Relaxed structures: Fm-3m ScSe(100) on Pnma Sb2Se3(100)

3 cells of ScSe(100) on 1 of Sb2Se3(100), with [011] along [010]; the film is strained by +3.5% and +0.6% in the plane and −0.4% along its normal. The learned potential PET-MAD placed the film on the substrate, for up to three pairs of terminations. DFT then relaxed up to 6 Å on each side of the interface, with the rest of the substrate held and the rest of the film rigid, and the same atoms of each slab alone.

The interface (16 Sb, 15 Sc and 39 Se atoms), relaxed in r2SCAN+rVV10:
70
Lattice="3.9915 0 0 0 11.6356 0 0 0 50.4" pbc="T T F"
Se 0.994 2.22 6.936
Sb 2.986 0.526 7.808
Se 2.988 5.281 7.753
Se 0.998 10.084 8.932
Sb 0.992 4.043 8.998
Sb 2.988 7.879 9.915
Se 2.992 1.492 10.186
Se 0.994 6.416 11.018
Sb 0.993 11.212 11.261
Se 2.994 9.385 12.086
Se 0.998 3.567 13.04
Sb 2.994 5.378 13.819
Se 2.994 0.633 14.032
Se 0.998 7.304 14.921
Sb 0.998 1.996 15.202
Sb 2.994 9.64 15.921
Se 2.994 4.331 16.201
Se 0.998 11.002 17.091
Sb 0.998 6.258 17.303
Se 2.994 8.068 18.082
Se 0.998 2.251 19.037
Sb 2.994 0.44 19.816
Se 2.994 5.184 20.028
Se 0.998 10.149 20.918
Sb 0.998 3.822 21.198
Sb 2.994 7.814 21.918
Se 2.994 1.487 22.198
Se 0.998 6.451 23.087
Sb 0.998 11.196 23.3
Se 2.994 9.385 24.079
Se 0.996 3.538 25.005
Sb 2.987 5.452 25.732
Se 2.992 0.682 26.067
Se 0.996 7.302 26.729
Sb 0.995 2.2 27.242
Sb 2.993 10.399 28.005
Se 2.992 4.283 28.113
Sb 0.996 6.367 29.108
Se 2.995 0.576 29.78
Se 2.993 8.066 29.944
Sc 2.997 0.188 32.392
Se 1.001 2.17 32.461
Se 1.001 5.955 32.476
Se 1.001 9.883 32.479
Sc 2.997 7.932 32.616
Sc 2.997 4.041 32.753
Se 2.998 0.199 35.202
Sc 1.002 2.182 35.196
Sc 1.002 5.998 35.209
Sc 1.002 9.865 35.197
Se 2.998 4.081 35.322
Se 2.998 7.946 35.282
Sc 2.998 0.199 37.96
Se 1.002 2.138 37.96
Sc 2.998 4.077 37.96
Se 1.002 6.016 37.96
Sc 2.998 7.956 37.96
Se 1.002 9.895 37.96
Se 2.999 0.193 40.598
Se 2.999 4.071 40.598
Se 2.999 7.95 40.598
Sc 1.007 2.132 40.714
Sc 1.007 6.011 40.714
Sc 1.007 9.889 40.714
Sc 3 0.192 43.158
Sc 3 4.07 43.158
Sc 3 7.949 43.158
Se 1.005 2.131 43.482
Se 1.005 6.01 43.482
Se 1.005 9.888 43.482

The slab of Pnma Sb2Se3(100) alone (16 Sb and 24 Se atoms), relaxed in r2SCAN+rVV10:
40
Lattice="3.9915 0 0 0 11.6356 0 0 0 38.4" pbc="T T F"
Se 0.994 2.22 7.592
Se 2.988 5.281 8.409
Sb 2.986 0.526 8.464
Se 0.998 10.084 9.588
Sb 0.992 4.043 9.654
Sb 2.988 7.879 10.571
Se 2.992 1.492 10.842
Se 0.994 6.416 11.674
Sb 0.993 11.212 11.917
Se 2.994 9.385 12.742
Se 0.998 3.567 13.696
Sb 2.994 5.378 14.476
Se 2.994 0.633 14.688
Se 0.998 7.304 15.577
Sb 0.998 1.996 15.858
Sb 2.994 9.64 16.577
Se 2.994 4.331 16.857
Se 0.998 11.002 17.747
Sb 0.998 6.258 17.959
Se 2.994 8.068 18.738
Se 0.998 2.251 19.693
Sb 2.994 0.44 20.472
Se 2.994 5.184 20.684
Se 0.998 10.149 21.574
Sb 0.998 3.822 21.854
Sb 2.994 7.814 22.573
Se 2.994 1.487 22.854
Se 0.998 6.451 23.743
Sb 0.998 11.196 23.956
Se 2.994 9.385 24.735
Se 1.006 3.546 25.655
Sb 3.003 5.391 26.465
Se 3.001 0.598 26.733
Se 1.006 7.298 27.549
Sb 1.005 2.058 27.83
Sb 3.002 9.854 28.715
Se 3.003 4.287 28.803
Sb 1.004 6.34 29.93
Se 1.007 11.082 29.971
Se 3.001 8.042 30.781

The strained slab of Fm-3m ScSe(100) alone (15 Sc and 15 Se atoms), relaxed in r2SCAN+rVV10:
30
Lattice="3.9915 0 0 0 11.6356 0 0 0 25.6" pbc="T T F"
Se 1.011 2.135 7.184
Se 1.012 6.014 7.184
Se 1.011 9.892 7.184
Sc 3.007 0.195 7.609
Sc 3.007 4.074 7.61
Sc 3.007 7.953 7.609
Sc 1.012 2.136 9.974
Sc 1.012 6.014 9.974
Sc 1.012 9.893 9.974
Se 3.008 0.197 10.17
Se 3.008 4.075 10.171
Se 3.008 7.954 10.17
Sc 3.008 0.201 12.807
Se 1.012 2.14 12.807
Sc 3.008 4.079 12.807
Se 1.012 6.019 12.807
Sc 3.008 7.958 12.807
Se 1.012 9.897 12.807
Se 3.008 0.195 15.445
Se 3.008 4.073 15.445
Se 3.008 7.952 15.445
Sc 1.016 2.135 15.561
Sc 1.016 6.013 15.561
Sc 1.016 9.892 15.561
Sc 3.009 0.194 18.005
Sc 3.009 4.072 18.005
Sc 3.009 7.951 18.005
Se 1.014 2.133 18.328
Se 1.014 6.012 18.328
Se 1.014 9.89 18.328
